Relaxed crystal structures

NaBiTi2O6 (R-3), relaxed in r2SCAN+rVV10:
{"group": "R-3", "cell": {"a": 5.196, "c": 33.879}, "sites": [["Na", "6c", 0, 0, 0.3204], ["Bi", "6c", 0, 0, 0.1961], ["Ti", "6c", 0, 0, 0.07], ["Ti", "6c", 0, 0, 0.4085], ["O", "18f", 0.6698, 0.9768, 0.1088], ["O", "18f", 0.66, 0.7176, 0.0447]]}

NaBiTi2O6 (R-3), relaxed in r2SCAN:
{"group": "R-3", "cell": {"a": 5.2, "c": 35.225}, "sites": [["Na", "6c", 0, 0, 0.3206], ["Bi", "6c", 0, 0, 0.2004], ["Ti", "6c", 0, 0, 0.0683], ["Ti", "6c", 0, 0, 0.4062], ["O", "18f", 0.669, 0.9792, 0.1054], ["O", "18f", 0.6605, 0.7192, 0.0437]]}

NaBiTi2O6 (P4mm), relaxed in r2SCAN+rVV10:
{"group": "P4mm", "cell": {"a": 3.84, "c": 7.876}, "sites": [["Bi", "1a", 0, 0, 0], ["Na", "1a", 0, 0, 0.5288], ["Ti", "1b", 0.5, 0.5, 0.2518], ["Ti", "1b", 0.5, 0.5, 0.7359], ["O", "2c", 0.5, 0, 0.2033], ["O", "2c", 0.5, 0, 0.7359], ["O", "1b", 0.5, 0.5, 0.4758], ["O", "1b", 0.5, 0.5, 0.977]]}

NaBiTi2O6 (P4mm), relaxed in r2SCAN+rVV10:
{"group": "P4mm", "cell": {"a": 5.389, "c": 4.215}, "sites": [["Bi", "1a", 0, 0, 0], ["Na", "1b", 0.5, 0.5, 0.9688], ["Ti", "2c", 0.5, 0, 0.4156], ["O", "2c", 0.5, 0, 0.8294], ["O", "4d", 0.2424, 0.2424, 0.3155]]}

NaBiTi2O6 (Cmc21), relaxed in r2SCAN+rVV10:
{"group": "Cmc2_1", "cell": {"a": 7.63, "b": 7.661, "c": 8.291}, "sites": [["Na", "4a", 0, 0.0081, 0], ["Bi", "4a", 0, 0.4841, 0.0148], ["Ti", "8b", 0.2441, 0.2503, 0.7239], ["O", "4a", 0, 0.2532, 0.6594], ["O", "4a", 0, 0.2616, 0.1957], ["O", "8b", 0.2215, 0.252, 0.9348], ["O", "8b", 0.2425, 0.499, 0.6778]]}

NaBiV2O6 (P4mm), relaxed in r2SCAN+rVV10:
{"group": "P4mm", "cell": {"a": 5.277, "c": 4.478}, "sites": [["Bi", "1a", 0, 0, 0], ["Na", "1b", 0.5, 0.5, 0.9677], ["V", "2c", 0.5, 0, 0.4092], ["O", "2c", 0.5, 0, 0.7781], ["O", "4d", 0.244, 0.244, 0.2819]]}

NaBiTi2O6 (I4mm), relaxed in r2SCAN+rVV10:
{"group": "I4mm", "cell": {"a": 5.391, "c": 8.415}, "sites": [["Bi", "2a", 0, 0, 0], ["Na", "2a", 0, 0, 0.4793], ["Ti", "4b", 0, 0.5, 0.2065], ["O", "4b", 0, 0.5, 0.4136], ["O", "8c", 0.2428, 0.2428, 0.1563]]}

NaBiTi2O6 (Amm2), relaxed in r2SCAN+rVV10:
{"group": "Amm2", "cell": {"a": 7.783, "b": 7.58, "c": 7.921}, "sites": [["Na", "2a", 0, 0, 0], ["Na", "2a", 0, 0, 0.472], ["Bi", "2b", 0.5, 0, 0.0328], ["Bi", "2b", 0.5, 0, 0.5157], ["Ti", "8f", 0.2357, 0.2445, 0.738], ["O", "4c", 0.2364, 0, 0.664], ["O", "4c", 0.2934, 0, 0.2402], ["O", "4d", 0, 0.2172, 0.2229], ["O", "4e", 0.5, 0.2255, 0.6936], ["O", "8f", 0.2524, 0.2091, 0.9605]]}

NaBiMn2O6 (R-3), relaxed in r2SCAN:
{"group": "R-3", "cell": {"a": 5.017, "c": 36.188}, "sites": [["Na", "6c", 0, 0, 0.3223], ["Bi", "6c", 0, 0, 0.2046], ["Mn", "6c", 0, 0, 0.0691], ["Mn", "6c", 0, 0, 0.4041], ["O", "18f", 0.6687, 0.9689, 0.102], ["O", "18f", 0.6627, 0.7194, 0.0435]]}

NaBiMn2O6 (R3), relaxed in r2SCAN+rVV10:
{"group": "R3", "cell": {"a": 5.084, "c": 15.588}, "sites": [["Na", "3a", 0, 0, 0], ["Bi", "3a", 0, 0, 0.2657], ["Mn", "3a", 0, 0, 0.4678], ["Mn", "3a", 0, 0, 0.7937], ["O", "9b", 0.0072, 0.618, 0.0665], ["O", "9b", 0.0542, 0.3403, 0.5355]]}
